Relaxed structures from a DFT study of these cases:
- Si2Cl6 adsorbed on bare W(110)
- the reaction Si2Cl6 → Si2Cl3* + Cl* + Cl* + Cl* (in which further bonds part too) on bare W(110)
- the reaction Si2Cl6 → Si2Cl5* + Cl* on bare W(110)
- the reaction Si2Cl6 → SiCl3* + SiCl3* on bare W(110)

They can include metastable forms and reference structures, such as a clean host or a free molecule. Learned potentials proposed many of the starting structures, and made any amorphous part.

A slab (Cl6Si2W64), relaxed in r2SCAN+rVV10 with the first 32 atoms held:
72
Lattice="10.9511 0 0 -3.6504 10.3248 0 0 0 27.5" pbc="T T F"
W 0.913 1.291 6
W 3.65 1.291 6
W 6.388 1.291 6
W 9.126 1.291 6
W 0 3.872 6
W 2.738 3.872 6
W 5.476 3.872 6
W 8.213 3.872 6
W -0.913 6.453 6
W 1.825 6.453 6
W 4.563 6.453 6
W 7.301 6.453 6
W -1.825 9.034 6
W 0.913 9.034 6
W 3.65 9.034 6
W 6.388 9.034 6
W 0 0 8.235
W 2.738 0 8.235
W 5.476 0 8.235
W 8.213 0 8.235
W -0.913 2.581 8.235
W 1.825 2.581 8.235
W 4.563 2.581 8.235
W 7.301 2.581 8.235
W -1.825 5.162 8.235
W 0.913 5.162 8.235
W 3.65 5.162 8.235
W 6.388 5.162 8.235
W -2.738 7.744 8.235
W 0 7.744 8.235
W 2.738 7.744 8.235
W 5.476 7.744 8.235
W 0.913 1.292 10.478
W 3.635 1.288 10.471
W 6.382 1.29 10.481
W 9.12 1.287 10.476
W -0.007 3.863 10.465
W 2.738 3.871 10.5
W 5.47 3.873 10.484
W 8.209 3.875 10.473
W -0.901 6.448 10.484
W 4.572 6.447 10.477
W 1.83 6.474 10.463
W 7.323 6.453 10.463
W -1.815 9.027 10.483
W 0.911 9.034 10.474
W 3.653 9.034 10.473
W 6.388 9.036 10.475
W 2.741 0.012 12.614
W 5.477 0.012 12.639
W 4.576 2.542 12.649
W 7.344 2.53 12.628
W 10.033 2.567 12.605
W 0.933 5.189 12.634
W 6.4 5.163 12.635
W 5.477 7.745 12.627
W 8.191 7.745 12.605
W 2.749 7.757 12.615
W 4.559 10.314 12.645
W 7.304 10.311 12.633
W 1.808 2.571 12.735
W 9.108 5.144 12.706
W 3.633 5.193 12.684
W -0.002 7.751 12.732
Cl 5.065 4.171 14.529
Si 1.646 4.879 14.937
Cl 8.885 5.056 15.311
Cl -0.212 7.83 15.385
Cl 1.835 2.794 15.476
Si -0.224 5.799 16.032
Cl 2.932 5.858 16.297
Cl -0.486 5.92 18.061

A slab (Cl6Si2W64), relaxed in r2SCAN+rVV10 with the first 32 atoms held:
72
Lattice="10.9511 0 0 -3.6504 10.3248 0 0 0 27.5" pbc="T T F"
W 0.913 1.291 6
W 3.65 1.291 6
W 6.388 1.291 6
W 9.126 1.291 6
W 0 3.872 6
W 2.738 3.872 6
W 5.476 3.872 6
W 8.213 3.872 6
W -0.913 6.453 6
W 1.825 6.453 6
W 4.563 6.453 6
W 7.301 6.453 6
W -1.825 9.034 6
W 0.913 9.034 6
W 3.65 9.034 6
W 6.388 9.034 6
W 0 0 8.235
W 2.738 0 8.235
W 5.476 0 8.235
W 8.213 0 8.235
W -0.913 2.581 8.235
W 1.825 2.581 8.235
W 4.563 2.581 8.235
W 7.301 2.581 8.235
W -1.825 5.162 8.235
W 0.913 5.162 8.235
W 3.65 5.162 8.235
W 6.388 5.162 8.235
W -2.738 7.744 8.235
W 0 7.744 8.235
W 2.738 7.744 8.235
W 5.476 7.744 8.235
W 0.932 1.294 10.471
W 3.653 1.296 10.493
W 6.404 1.296 10.477
W 9.15 1.284 10.477
W 0.003 3.88 10.477
W 2.752 3.878 10.464
W 5.481 3.868 10.474
W 8.217 3.865 10.476
W 4.549 6.447 10.464
W 7.297 6.444 10.477
W -0.916 6.459 10.475
W 1.82 6.456 10.474
W -1.849 9.04 10.477
W 0.896 9.029 10.477
W 3.648 9.029 10.493
W 6.369 9.031 10.471
W 5.476 0 12.627
W 1.793 2.628 12.622
W 7.32 2.585 12.641
W 9.986 2.618 12.627
W -1.825 5.162 12.648
W 0.913 5.156 12.625
W 3.65 5.162 12.608
W 6.388 5.168 12.625
W -2.685 7.706 12.627
W -0.018 7.74 12.641
W 5.508 7.696 12.623
W 0 0 12.676
W 8.208 0.026 12.743
W 4.57 2.61 12.717
W 2.73 7.715 12.717
W -0.907 10.299 12.743
Cl 1.266 1.108 14.55
Cl 6.035 9.217 14.55
Si 4.22 0.244 14.77
Si 3.081 10.081 14.769
Cl 4.301 2.378 15.325
Cl 3.001 7.946 15.324
Cl 7.174 0.637 16.584
Cl 0.129 9.686 16.584

A slab (Cl6Si2W64), relaxed in r2SCAN+rVV10 with the first 32 atoms held:
72
Lattice="10.9511 0 0 -3.6504 10.3248 0 0 0 27.5" pbc="T T F"
W 0.913 1.291 6
W 3.65 1.291 6
W 6.388 1.291 6
W 9.126 1.291 6
W 0 3.872 6
W 2.738 3.872 6
W 5.476 3.872 6
W 8.213 3.872 6
W -0.913 6.453 6
W 1.825 6.453 6
W 4.563 6.453 6
W 7.301 6.453 6
W -1.825 9.034 6
W 0.913 9.034 6
W 3.65 9.034 6
W 6.388 9.034 6
W 0 0 8.235
W 2.738 0 8.235
W 5.476 0 8.235
W 8.213 0 8.235
W -0.913 2.581 8.235
W 1.825 2.581 8.235
W 4.563 2.581 8.235
W 7.301 2.581 8.235
W -1.825 5.162 8.235
W 0.913 5.162 8.235
W 3.65 5.162 8.235
W 6.388 5.162 8.235
W -2.738 7.744 8.235
W 0 7.744 8.235
W 2.738 7.744 8.235
W 5.476 7.744 8.235
W 0.913 1.291 10.479
W 3.646 1.296 10.484
W 6.386 1.293 10.473
W 9.125 1.29 10.474
W 0.005 3.869 10.476
W 2.744 3.867 10.489
W 5.468 3.874 10.483
W 8.214 3.872 10.47
W 1.829 6.449 10.477
W -0.913 6.454 10.474
W 4.562 6.453 10.478
W 7.301 6.451 10.48
W -1.823 9.034 10.48
W 0.913 9.033 10.47
W 3.651 9.035 10.475
W 6.388 9.034 10.483
W 8.209 0.003 12.644
W 7.318 2.585 12.624
W 10.024 2.574 12.626
W -1.822 5.162 12.643
W 0.892 5.177 12.612
W 6.409 5.173 12.624
W -2.736 7.742 12.649
W 0.001 7.741 12.643
W 2.739 7.76 12.626
W 5.482 7.753 12.639
W -0.915 10.302 12.624
W 1.827 10.307 12.625
W 7.293 10.316 12.639
W 1.813 2.573 12.688
W 4.578 2.571 12.671
W 3.653 5.176 12.687
Cl 1.587 2.622 15.447
Cl 3.536 5.378 15.447
Cl 4.906 2.34 15.473
Si 3.329 3.457 16.158
Si 3.286 3.489 18.485
Cl 1.699 4.599 19.094
Cl 3.11 1.583 19.16
Cl 5.017 4.314 19.154

A slab (Cl6Si2W64), relaxed in r2SCAN+rVV10 with the first 32 atoms held:
72
Lattice="10.9511 0 0 -3.6504 10.3248 0 0 0 27.5" pbc="T T F"
W 0.913 1.291 6
W 3.65 1.291 6
W 6.388 1.291 6
W 9.126 1.291 6
W 0 3.872 6
W 2.738 3.872 6
W 5.476 3.872 6
W 8.213 3.872 6
W -0.913 6.453 6
W 1.825 6.453 6
W 4.563 6.453 6
W 7.301 6.453 6
W -1.825 9.034 6
W 0.913 9.034 6
W 3.65 9.034 6
W 6.388 9.034 6
W 0 0 8.235
W 2.738 0 8.235
W 5.476 0 8.235
W 8.213 0 8.235
W -0.913 2.581 8.235
W 1.825 2.581 8.235
W 4.563 2.581 8.235
W 7.301 2.581 8.235
W -1.825 5.162 8.235
W 0.913 5.162 8.235
W 3.65 5.162 8.235
W 6.388 5.162 8.235
W -2.738 7.744 8.235
W 0 7.744 8.235
W 2.738 7.744 8.235
W 5.476 7.744 8.235
W 5.501 3.874 10.445
W 0.917 1.276 10.482
W 3.64 1.276 10.452
W 6.386 1.29 10.5
W 9.108 1.303 10.481
W 0.01 3.861 10.474
W 2.743 3.87 10.474
W 8.213 3.883 10.48
W 1.836 6.447 10.472
W -0.909 6.452 10.479
W 4.577 6.453 10.486
W 7.311 6.465 10.466
W -1.829 9.02 10.462
W 0.901 9.031 10.481
W 3.642 9.042 10.475
W 6.391 9.033 10.485
W 10.88 0.052 12.628
W 4.521 2.583 12.611
W 10.033 2.584 12.624
W -1.761 5.128 12.629
W 0.941 5.157 12.634
W 0.062 7.694 12.637
W 2.762 7.718 12.631
W 5.402 7.796 12.648
W 1.792 2.592 12.711
W 3.666 5.165 12.661
W 6.434 5.174 12.69
W -2.663 7.717 12.698
W -0.893 10.274 12.692
W 1.793 10.298 12.726
W 4.601 10.297 12.655
W 7.287 2.635 12.774
Si 3.592 1.423 14.534
Si 5.405 3.814 14.459
Cl 6.703 6.889 14.533
Cl -2.423 9.496 14.537
Cl 7.081 0.775 14.606
Cl 1.751 2.597 15.275
Cl 4.125 0.733 16.408
Cl 5.412 4.054 16.492

A slab (Cl6Si2W64), relaxed in r2SCAN+rVV10 with the first 32 atoms held:
72
Lattice="10.9511 0 0 -3.6504 10.3248 0 0 0 27.5" pbc="T T F"
W 0.913 1.291 6
W 3.65 1.291 6
W 6.388 1.291 6
W 9.126 1.291 6
W 0 3.872 6
W 2.738 3.872 6
W 5.476 3.872 6
W 8.213 3.872 6
W -0.913 6.453 6
W 1.825 6.453 6
W 4.563 6.453 6
W 7.301 6.453 6
W -1.825 9.034 6
W 0.913 9.034 6
W 3.65 9.034 6
W 6.388 9.034 6
W 0 0 8.235
W 2.738 0 8.235
W 5.476 0 8.235
W 8.213 0 8.235
W -0.913 2.581 8.235
W 1.825 2.581 8.235
W 4.563 2.581 8.235
W 7.301 2.581 8.235
W -1.825 5.162 8.235
W 0.913 5.162 8.235
W 3.65 5.162 8.235
W 6.388 5.162 8.235
W -2.738 7.744 8.235
W 0 7.744 8.235
W 2.738 7.744 8.235
W 5.476 7.744 8.235
W 2.722 3.877 10.448
W 0.928 1.314 10.453
W 3.655 1.29 10.479
W 6.405 1.281 10.47
W 9.137 1.286 10.487
W -0.015 3.884 10.467
W 5.472 3.862 10.478
W 8.208 3.875 10.468
W 4.541 6.432 10.451
W 7.288 6.445 10.485
W -0.937 6.469 10.506
W 1.81 6.454 10.483
W 0.928 9.032 10.472
W 3.674 9.033 10.472
W 6.39 9.04 10.473
W -1.816 9.056 10.491
W 5.496 0 12.629
W 7.302 2.541 12.627
W 1.802 2.621 12.641
W 4.581 2.554 12.609
W 9.986 2.635 12.61
W 0.959 5.122 12.639
W 3.672 5.12 12.631
W 6.42 5.096 12.644
W 2.682 7.786 12.64
W 0.028 0.116 12.688
W 9.079 5.18 12.729
W 5.389 7.662 12.682
W -0.046 7.798 12.726
W 8.117 7.787 12.732
W -0.834 10.313 12.667
W 4.59 10.294 12.714
Si 6.371 9.029 14.431
Cl 1.606 1.006 14.571
Cl 5.089 5.887 14.582
Cl 1.429 6.781 14.556
Si -1.653 7.364 14.766
Cl -1.571 5.243 15.338
Cl 6.218 9.067 16.476
Cl -1.25 8.231 16.589

A slab (Cl6Si2W64), relaxed in r2SCAN+rVV10 with the first 32 atoms held:
72
Lattice="10.9511 0 0 -3.6504 10.3248 0 0 0 27.5" pbc="T T F"
W 0.913 1.291 6
W 3.65 1.291 6
W 6.388 1.291 6
W 9.126 1.291 6
W 0 3.872 6
W 2.738 3.872 6
W 5.476 3.872 6
W 8.213 3.872 6
W -0.913 6.453 6
W 1.825 6.453 6
W 4.563 6.453 6
W 7.301 6.453 6
W -1.825 9.034 6
W 0.913 9.034 6
W 3.65 9.034 6
W 6.388 9.034 6
W 0 0 8.235
W 2.738 0 8.235
W 5.476 0 8.235
W 8.213 0 8.235
W -0.913 2.581 8.235
W 1.825 2.581 8.235
W 4.563 2.581 8.235
W 7.301 2.581 8.235
W -1.825 5.162 8.235
W 0.913 5.162 8.235
W 3.65 5.162 8.235
W 6.388 5.162 8.235
W -2.738 7.744 8.235
W 0 7.744 8.235
W 2.738 7.744 8.235
W 5.476 7.744 8.235
W 4.571 6.479 10.446
W 0.898 1.276 10.463
W 3.648 1.293 10.493
W 6.379 1.302 10.488
W 9.121 1.303 10.474
W 0.013 3.861 10.502
W 2.747 3.87 10.478
W 5.482 3.872 10.482
W 8.227 3.876 10.459
W -0.901 6.439 10.477
W 1.822 6.447 10.48
W 7.307 6.454 10.474
W -1.829 9.023 10.47
W 0.912 9.018 10.462
W 3.643 9.042 10.493
W 6.383 9.025 10.473
W -1.798 5.155 12.626
W 3.706 5.219 12.618
W 6.397 5.167 12.615
W 0.042 7.739 12.633
W -2.721 7.768 12.636
W -3.62 10.299 12.64
W -0.878 10.273 12.624
W 4.58 10.299 12.636
W 5.41 0.033 12.676
W 1.793 2.505 12.698
W 7.29 2.555 12.666
W 9.949 2.605 12.664
W 0.942 5.17 12.706
W 5.536 7.708 12.654
W 2.717 7.784 12.675
W 4.477 2.623 12.758
Si 2.795 3.927 14.458
Cl 0.224 1.608 14.562
Cl 5.88 1.662 14.598
Cl 4.251 8.64 14.571
Si 2.753 3.539 16.742
Cl 3.031 1.538 17.089
Cl 0.965 4.084 17.568
Cl 4.249 4.56 17.686

A slab (Cl6Si2W64), relaxed in r2SCAN+rVV10 with the first 32 atoms held:
72
Lattice="10.9511 0 0 -3.6504 10.3248 0 0 0 27.5" pbc="T T F"
W 0.913 1.291 6
W 3.65 1.291 6
W 6.388 1.291 6
W 9.126 1.291 6
W 0 3.872 6
W 2.738 3.872 6
W 5.475 3.872 6
W 8.213 3.872 6
W -0.913 6.453 6
W 1.825 6.453 6
W 4.563 6.453 6
W 7.301 6.453 6
W -1.825 9.034 6
W 0.913 9.034 6
W 3.65 9.034 6
W 6.388 9.034 6
W 0 0 8.235
W 2.738 0 8.235
W 5.476 0 8.235
W 8.213 0 8.235
W -0.913 2.581 8.235
W 1.825 2.581 8.235
W 4.563 2.581 8.235
W 7.301 2.581 8.235
W -1.825 5.162 8.235
W 0.913 5.162 8.235
W 3.65 5.162 8.235
W 6.388 5.162 8.235
W -2.738 7.744 8.235
W 0 7.744 8.235
W 2.738 7.744 8.235
W 5.475 7.744 8.235
W 0.908 1.296 10.469
W 3.657 1.28 10.488
W 6.373 1.288 10.478
W 9.116 1.298 10.48
W -0.007 3.879 10.48
W 2.744 3.865 10.48
W 5.469 3.851 10.454
W 8.22 3.893 10.454
W 1.83 6.448 10.469
W 4.572 6.445 10.481
W -0.919 6.463 10.488
W 7.316 6.456 10.478
W -1.824 9.043 10.468
W 0.912 9.025 10.467
W 3.649 9.039 10.477
W 6.39 9.03 10.477
W 2.729 0.007 12.607
W 10.94 0.016 12.62
W 1.807 2.589 12.63
W 10.041 2.563 12.642
W 0.931 5.154 12.63
W 3.648 5.182 12.641
W 0.01 7.736 12.607
W 2.748 7.728 12.621
W 5.45 7.753 12.647
W 4.589 10.316 12.647
W 7.299 2.546 12.664
W 4.548 2.602 12.721
W -1.81 5.143 12.721
W 6.39 5.199 12.664
W -2.717 7.772 12.696
W 1.804 10.296 12.696
Si 6.472 1.946 14.878
Si 7.217 5.799 14.878
Cl 7.91 7.888 15.206
Cl 2.127 10.182 15.206
Cl 4.429 2.75 15.297
Cl -1.691 4.997 15.298
Cl 7.381 2.188 16.724
Cl 6.307 5.557 16.723

A slab (Cl6Si2W64), relaxed in r2SCAN+rVV10 with the first 32 atoms held:
72
Lattice="10.9511 0 0 -3.6504 10.3248 0 0 0 27.5" pbc="T T F"
W 0.913 1.291 6
W 3.65 1.291 6
W 6.388 1.291 6
W 9.126 1.291 6
W 0 3.872 6
W 2.738 3.872 6
W 5.476 3.872 6
W 8.213 3.872 6
W -0.913 6.453 6
W 1.825 6.453 6
W 4.563 6.453 6
W 7.301 6.453 6
W -1.825 9.034 6
W 0.913 9.034 6
W 3.65 9.034 6
W 6.388 9.034 6
W 0 0 8.235
W 2.738 0 8.235
W 5.476 0 8.235
W 8.213 0 8.235
W -0.913 2.581 8.235
W 1.825 2.581 8.235
W 4.563 2.581 8.235
W 7.301 2.581 8.235
W -1.825 5.162 8.235
W 0.913 5.162 8.235
W 3.65 5.162 8.235
W 6.388 5.162 8.235
W -2.738 7.744 8.235
W 0 7.744 8.235
W 2.738 7.744 8.235
W 5.476 7.744 8.235
W 1.819 6.459 10.435
W 6.371 9.016 10.448
W 0.926 1.296 10.484
W 3.672 1.296 10.479
W 6.393 1.29 10.488
W 9.141 1.29 10.459
W -0.004 3.869 10.487
W 2.74 3.869 10.483
W 5.48 3.867 10.469
W 8.22 3.86 10.47
W 7.308 6.444 10.493
W -0.907 6.45 10.492
W 4.554 6.45 10.476
W -1.842 9.027 10.475
W 0.915 9.033 10.478
W 3.635 9.046 10.483
W 7.328 2.602 12.62
W 0.965 5.158 12.648
W 3.661 5.19 12.603
W 6.384 5.163 12.63
W 0.02 7.695 12.646
W 5.521 7.713 12.619
W 2.781 -0.001 12.671
W 8.232 0.014 12.651
W 1.849 2.569 12.659
W 4.605 2.603 12.721
W 10.006 2.602 12.678
W 9.104 5.162 12.682
W 2.713 7.707 12.654
W 8.165 7.768 12.677
W 7.248 10.277 12.652
W 5.477 0.038 12.751
Cl 3.303 9.292 14.543
Si 1.239 0.464 14.578
Cl 0.591 3.656 14.606
Cl -1.483 6.85 14.595
Si 4.016 0.632 14.725
Cl 4.085 2.759 15.303
Cl 1.045 0.89 16.574
Cl 0.703 10.097 16.577
